Relaxed structures from a DFT study of H on O's site in a stack of orthorhombic Hf0.5Zr0.5O2 between W(001) electrodes

They can include metastable forms and reference structures, such as a clean host or a free molecule. Learned potentials proposed many of the starting structures, and made any amorphous part.

A periodic cell (HHf30O119W78Zr30), relaxed in r2SCAN:
258
Lattice="11.3919 0 0 0.3881 11.6729 0 0.2704 -0.4301 26.0584" pbc="T T T"
W 8.292 4.177 0.047
W 10.175 6.887 0.03
W 9.471 11.386 0.041
W 10.868 2.351 0.069
W 3.969 3.242 0.086
W 11.265 0.135 1.443
W 8.677 1.949 1.414
W 10.553 4.648 1.405
W 7.973 6.45 1.45
W 9.802 9.11 1.431
W 2.799 9.988 1.433
W 7.236 10.907 1.424
W 4.232 1.054 1.549
W 1.709 2.847 1.463
W 6.143 3.739 1.466
W 3.59 5.492 1.506
W 0.983 7.351 1.452
W 5.426 8.265 1.5
W 2.073 0.585 3.091
W 6.481 1.484 3.051
W 10.894 2.393 3.072
W 3.915 3.291 3.124
W 8.337 4.193 3.072
W 1.34 5.072 3.051
W 5.78 5.987 3.077
W 10.162 6.879 3.085
W 3.198 7.755 3.06
W 7.606 8.669 3.085
W 0.626 9.56 3.092
W 5.02 10.451 3.057
W 9.453 11.342 3.07
W 7.235 10.907 4.542
W 11.286 0.149 4.589
W 4.277 1.033 4.608
W 8.7 1.916 4.565
W 1.734 2.84 4.611
W 6.117 3.731 4.627
W 10.534 4.641 4.561
W 3.547 5.527 4.635
W 7.965 6.461 4.631
W 0.978 7.326 4.609
W 5.398 8.199 4.65
W 9.823 9.105 4.63
W 2.829 10.013 4.59
W 8.33 4.182 6.103
W 6.508 1.518 6.205
W 10.899 2.417 6.181
W 1.278 5.039 6.191
W 5.746 5.889 6.221
W 3.157 7.765 6.2
W 0.678 9.597 6.231
W 5.015 10.422 6.19
W 9.464 11.302 6.151
W 2.086 0.576 6.269
W 3.935 3.32 6.256
W 10.141 6.85 6.273
W 7.619 8.709 6.266
W 7.233 10.984 7.487
W 4.348 1.075 7.581
W 1.773 2.879 7.638
W 11.133 0.161 7.655
W 8.762 1.82 7.702
W 10.37 4.61 7.672
W 0.938 7.307 7.664
W 2.927 9.957 7.7
W 3.383 5.573 7.751
W 7.798 6.567 7.846
W 5.367 7.885 7.811
W 10.096 9.129 7.871
W 7.477 3.925 8.507
O 9.905 0.916 9.28
O 1.811 6.202 9.27
O 4.388 6.758 9.266
O 7.048 10.991 9.401
H 5.92 3.536 9.46
O 4.459 1.058 9.586
O 1.158 2.458 9.559
O 10.817 4.63 9.728
O 3.191 10.322 9.661
Hf 2.429 0.718 9.808
O 9.649 9.747 9.775
Hf 7.713 9.134 9.959
Hf 6.442 1.209 10.181
Hf 9.692 2.838 10.242
Hf 9.012 5.83 10.233
Hf 1.637 4.348 10.264
Hf 5.731 5.449 10.315
Hf 4.279 8.761 10.363
Hf 0.867 7.533 10.566
Hf 10.999 11.153 10.58
O 3.45 4.596 11.266
O 6.043 9.224 11.28
O 1.099 -0.076 11.359
O 7.937 2.226 11.428
O 10.478 6.902 11.415
O 11.771 9.285 11.427
O 2.68 1.927 11.529
O 2.65 8.144 11.55
O 4.947 6.938 11.642
O 7.531 11.443 11.617
O 7.425 5.99 11.671
O 10.377 1.388 11.773
O 9.417 4.328 11.752
O 1.366 5.984 11.878
O 8.311 8.48 11.889
O 5.316 1.393 12.046
O 0.63 3.612 12.009
O 5.779 4.107 11.986
O 3.947 10.46 12.087
O 10.014 10.714 12.35
Zr 4.115 2.941 12.621
Zr 0.928 1.698 12.673
Zr 3.293 6.28 12.72
Zr 2.091 9.982 12.712
Zr 5.786 11.065 12.731
Zr 8.535 0.691 12.819
Zr 7.633 3.995 12.785
Zr 6.574 7.639 12.772
Zr 10.112 8.699 12.782
Zr 11.003 5.21 12.875
O 1.062 -0.036 13.947
O 2.61 2.139 14.023
O 3.464 4.628 13.955
O 10.417 6.981 13.993
O 0.566 9.118 14.018
O 5.943 9.311 13.964
O 7.087 -0.182 14.123
O 7.965 2.356 14.057
O 5.011 6.794 14.1
O 9.479 4.514 14.163
O 2.561 7.327 14.403
O 11.535 2.653 14.49
O 5.298 2.961 14.526
O 7.032 5.032 14.52
O 7.74 7.606 14.511
O 4.631 0.284 14.551
O 9.758 0.639 14.616
O 0.818 5.28 14.594
O 9.506 9.561 14.642
O 3.188 9.913 14.59
Hf 11.201 10.706 15.248
Hf 2.736 0.258 15.286
Hf 6.306 1.391 15.328
Hf 9.682 2.623 15.341
Hf 1.87 3.657 15.29
Hf 5.136 4.935 15.303
Hf 0.694 7.307 15.298
Hf 4.263 8.359 15.315
Hf 7.585 9.635 15.315
Hf 8.743 6.049 15.352
O 0.925 -0.231 16.533
O 3.377 4.433 16.532
O 10.312 6.77 16.495
O 5.797 9.105 16.534
O 2.476 1.927 16.551
O 7.844 2.115 16.592
O 9.36 4.285 16.625
O 4.902 6.608 16.641
O 11.839 8.953 16.626
O 7.315 11.273 16.591
O 0.712 3.672 17.041
O 10.066 10.71 16.996
O 5.174 1.37 17.07
O 10.304 1.693 17.086
O 5.822 4.009 17.086
O 7.623 6.033 17.126
O 1.347 6.352 17.083
O 3.12 8.358 17.052
O 8.224 8.656 17.056
O 3.734 11.003 17.085
Zr 8.619 0.541 17.819
Zr 0.804 1.607 17.848
Zr 11 5.204 17.779
Zr 10.088 8.718 17.824
Zr 5.618 11.024 17.837
Zr 4.1 2.902 17.872
Zr 7.684 3.983 17.893
Zr 3.198 6.363 17.895
Zr 6.516 7.58 17.87
Zr 2.038 9.901 17.881
O 10.409 6.988 18.978
O 7.043 -0.142 19.095
O 1.154 -0.035 19.122
O 2.568 2.2 19.108
O 3.532 4.675 19.102
O 5.935 9.36 19.112
O 7.982 2.327 19.188
O 9.526 4.472 19.155
O 5.073 6.882 19.272
O 0.563 9.175 19.344
O 9.787 0.614 19.512
O 9.453 9.794 19.453
O 4.654 0.341 19.604
O 11.515 2.621 19.578
O 0.847 5.274 19.554
O 7.824 7.682 19.58
O 3.337 9.854 19.602
O 5.282 2.923 19.673
O 7.058 4.979 19.681
O 2.639 7.32 19.672
Hf 0.658 7.238 20.246
Hf 7.597 9.69 20.244
Hf 8.831 6.1 20.324
Hf 2.819 0.077 20.431
Hf 6.435 1.356 20.422
Hf 9.652 2.569 20.413
Hf 1.785 3.65 20.357
Hf 5.135 5.019 20.375
Hf 4.339 8.384 20.615
Hf 11.123 10.762 20.559
O 10.402 6.705 21.443
O 2.532 1.832 21.643
O 7.556 11.2 21.599
O 9.457 4.322 21.744
O 3.277 4.445 21.655
O 6.182 8.937 21.718
O 1.476 11.209 21.692
O 7.936 2.207 21.778
O 10.296 1.028 21.875
O 4.851 6.526 21.893
O 10.442 9.549 21.922
O 0.562 3.425 22.033
O 5.779 3.899 22.022
O 7.673 6.264 22.031
O 1.31 6.455 22.006
O 5.255 1.195 22.111
O 4.106 10.786 22.077
O 3.108 8.288 22.273
Zr 4.153 2.788 22.559
Zr 0.78 1.349 22.749
Zr 7.599 4.298 22.722
Zr 11.173 5.311 22.778
Zr 3.05 6.295 23.033
Zr 6.022 10.961 22.969
Zr 6.408 7.413 23.336
Zr 8.874 1.208 23.499
Zr 2.839 9.9 23.593
Zr 10.2 8.909 23.905
O 6.944 0.637 24.032
O 1.512 5.037 23.995
O 8.044 8.459 23.971
O 0.929 9.207 24.015
O 1.937 0.303 24.095
O 6.58 5.421 24.133
O 10.354 6.622 24.104
O 5.183 9.371 24.103
O 9.759 10.982 24.091
O 10.843 1.877 24.205
O 8.483 3.235 24.206
O 3.807 3.321 24.349
W 6.439 0.777 25.914
W 1.761 4.985 25.904
W 5.151 10.183 25.918
W 2.447 0.063 26.026
W 5.99 5.792 25.958
W 3.625 7.081 25.988
W 7.833 8.235 26.026
W 0.927 9.164 26.03

A periodic cell (HHf30O119W78Zr30), relaxed in r2SCAN:
258
Lattice="11.3919 0 0 0.3881 11.6729 0 0.2704 -0.4301 26.0584" pbc="T T T"
W 10.16 6.87 0.043
W 10.809 2.352 0.083
W 3.916 3.255 0.097
W 8.249 4.162 0.071
W 9.432 11.388 0.054
W 8.625 1.944 1.439
W 10.499 4.638 1.448
W 9.758 9.099 1.44
W 2.766 9.99 1.418
W 7.197 10.893 1.442
W 11.215 0.131 1.451
W 4.185 1.047 1.526
W 1.656 2.841 1.456
W 6.093 3.729 1.471
W 3.542 5.486 1.512
W 7.934 6.432 1.477
W 0.942 7.345 1.466
W 5.389 8.253 1.506
W 2.021 0.583 3.088
W 6.427 1.477 3.067
W 10.838 2.391 3.095
W 3.858 3.286 3.128
W 8.279 4.178 3.122
W 1.284 5.066 3.062
W 5.732 5.975 3.095
W 10.115 6.871 3.102
W 3.158 7.75 3.066
W 7.562 8.652 3.115
W 0.574 9.556 3.097
W 4.973 10.44 3.058
W 9.395 11.336 3.095
W 11.223 0.142 4.593
W 4.222 1.017 4.591
W 8.636 1.922 4.589
W 1.658 2.834 4.597
W 6.065 3.721 4.617
W 10.456 4.637 4.632
W 3.498 5.525 4.647
W 0.934 7.317 4.607
W 9.764 9.101 4.626
W 2.769 10 4.585
W 7.182 10.891 4.566
W 7.904 6.418 4.679
W 5.355 8.195 4.655
W 2.028 0.577 6.24
W 6.462 1.494 6.21
W 10.832 2.406 6.207
W 3.839 3.294 6.242
W 1.233 5.035 6.2
W 3.109 7.761 6.208
W 0.61 9.566 6.224
W 4.949 10.409 6.179
W 9.386 11.313 6.206
W 8.246 4.135 6.28
W 5.706 5.916 6.262
W 10.109 6.893 6.264
W 7.577 8.642 6.322
W 7.099 10.876 7.519
W 11.175 0.121 7.609
W 4.289 1.074 7.563
W 1.612 2.863 7.638
W 8.687 1.907 7.72
W 5.977 3.746 7.702
W 0.93 7.259 7.672
W 2.85 9.963 7.705
W 10.266 4.815 7.764
W 3.354 5.542 7.833
W 5.304 7.996 7.796
W 9.965 9.19 7.796
W 7.836 6.346 8.024
O 10.151 0.853 9.217
O 1.839 6.11 9.285
O 4.266 6.924 9.254
O 4.266 1.016 9.533
H 5.761 3.418 9.486
O 7.014 10.951 9.47
O 0.861 2.454 9.575
Hf 2.254 0.705 9.659
O 8.087 2.127 9.691
O 9.582 9.706 9.736
O 3.099 10.31 9.686
O 10.777 4.736 9.777
Hf 7.646 8.999 9.844
Hf 6.299 1.214 10.002
Hf 5.558 5.473 9.95
Hf 10.114 2.749 10.185
Hf 1.691 4.245 10.322
Hf 4.288 8.827 10.362
Hf 9.026 5.783 10.533
Hf 10.969 11.02 10.491
Hf 0.911 7.419 10.598
O 3.513 4.672 11.27
O 6.075 9.295 11.281
O 1.074 -0.038 11.351
O 2.544 2.247 11.375
O 8.922 3.916 11.446
O 10.482 6.926 11.404
O 0.443 9.217 11.38
O 7.221 0.195 11.622
O 5.071 6.911 11.591
O 2.696 8.078 11.591
O 10.269 1.318 11.735
O 0.278 3.508 11.805
O 5.878 4.088 11.776
O 8.342 8.551 11.85
O 5.146 1.368 11.902
O 1.375 5.846 11.952
O 3.967 10.463 12.099
O 7.755 6.019 12.218
O 10.129 10.613 12.368
Zr 4.17 3.018 12.505
Zr 0.96 1.698 12.62
Zr 3.402 6.308 12.695
Zr 6.626 7.685 12.729
Zr 2.097 9.986 12.665
Zr 5.831 11.102 12.675
Zr 10.142 8.609 12.786
Zr 8.693 0.543 12.907
Zr 7.462 4.1 12.976
Zr 11.185 4.98 13.159
O 1.086 -0.017 13.923
O 2.625 2.123 13.933
O 8.076 2.303 13.896
O 3.519 4.608 13.954
O 10.541 6.916 14.006
O 0.625 9.105 14.008
O 5.956 9.33 13.965
O 7.127 -0.234 14.104
O 9.433 4.535 14.084
O 5.073 6.784 14.09
O 11.528 2.904 14.29
O 5.515 3.037 14.323
O 2.639 7.32 14.419
O 4.678 0.333 14.483
O 7.799 7.658 14.527
O 3.21 9.919 14.573
O 9.891 0.664 14.656
O 0.959 5.299 14.723
O 9.563 9.565 14.658
O 7.08 5.054 14.767
Hf 2.783 0.238 15.251
Hf 6.346 1.397 15.272
Hf 9.692 2.656 15.315
Hf 2.003 3.612 15.327
Hf 0.79 7.352 15.327
Hf 4.317 8.384 15.3
Hf 7.62 9.632 15.322
Hf 11.278 10.674 15.261
Hf 5.141 4.982 15.359
Hf 8.804 6.123 15.352
O 0.978 -0.216 16.522
O 2.501 1.916 16.505
O 7.901 2.163 16.492
O 3.445 4.406 16.544
O 10.378 6.816 16.505
O 5.85 9.122 16.539
O 9.441 4.329 16.578
O 0.502 8.987 16.631
O 7.365 11.32 16.573
O 4.947 6.634 16.663
O 5.209 1.418 16.976
O 10.35 1.743 17.045
O 0.756 3.687 16.998
O 3.165 8.397 17.038
O 10.12 10.744 16.997
O 3.804 11.012 17.032
O 5.87 4.026 17.099
O 1.406 6.394 17.126
O 8.271 8.697 17.078
O 7.725 6.099 17.174
Zr 8.667 0.58 17.799
Zr 11.061 5.235 17.776
Zr 10.134 8.752 17.837
Zr 5.67 11.056 17.823
Zr 0.841 1.639 17.853
Zr 4.189 2.906 17.941
Zr 7.746 4.047 17.864
Zr 6.566 7.617 17.911
Zr 2.095 9.939 17.892
Zr 3.243 6.437 17.959
O 10.45 7.021 18.988
O 7.085 -0.086 19.094
O 1.273 0.016 19.092
O 2.569 2.324 19.067
O 8.025 2.369 19.145
O 9.565 4.512 19.137
O 3.63 4.741 19.103
O 6.011 9.426 19.105
O 5.109 6.97 19.318
O 0.596 9.221 19.355
O 9.48 9.839 19.44
O 4.647 0.424 19.521
O 9.844 0.65 19.475
O 0.89 5.309 19.546
O 11.529 2.667 19.554
O 7.081 5.023 19.641
O 7.867 7.72 19.61
O 3.399 9.871 19.579
O 5.327 2.952 19.7
O 2.66 7.372 19.698
Hf 8.857 6.119 20.335
Hf 0.676 7.272 20.269
Hf 7.642 9.719 20.262
Hf 6.482 1.376 20.433
Hf 9.682 2.597 20.405
Hf 1.792 3.692 20.379
Hf 5.186 5.085 20.402
Hf 2.871 0.065 20.468
Hf 11.116 10.781 20.588
Hf 4.35 8.451 20.709
O 10.42 6.729 21.457
O 2.541 1.84 21.624
O 1.475 11.246 21.649
O 7.582 11.234 21.61
O 9.467 4.34 21.735
O 3.304 4.456 21.651
O 6.225 8.954 21.731
O 7.948 2.224 21.759
O 10.296 1.035 21.864
O 4.858 6.556 21.927
O 10.413 9.572 21.923
O 0.555 3.421 22.025
O 5.81 3.913 22.028
O 7.666 6.261 22.02
O 1.326 6.415 21.996
O 4.126 10.681 22.044
O 5.22 1.156 22.063
O 3.073 8.272 22.301
Zr 4.177 2.793 22.528
Zr 7.62 4.315 22.748
Zr 0.788 1.343 22.754
Zr 11.179 5.318 22.795
Zr 6.037 10.951 22.987
Zr 3.051 6.291 23.076
Zr 6.406 7.413 23.374
Zr 8.869 1.2 23.5
Zr 2.849 9.832 23.692
Zr 10.183 8.91 23.947
O 6.919 0.671 24.029
O 1.51 5.026 24.003
O 8.045 8.441 23.996
O 0.913 9.186 24.022
O 1.933 0.251 24.08
O 10.332 6.607 24.115
O 5.212 9.349 24.108
O 9.725 10.98 24.096
O 10.838 1.854 24.204
O 8.492 3.229 24.218
O 6.594 5.429 24.152
O 3.807 3.248 24.325
W 6.434 0.759 25.926
W 1.716 4.983 25.922
W 5.161 10.163 25.936
W 2.37 0.066 26.037
W 5.953 5.784 25.979
W 3.592 7.1 25.982
W 0.886 9.154 26.047
W 7.811 8.22 26.052
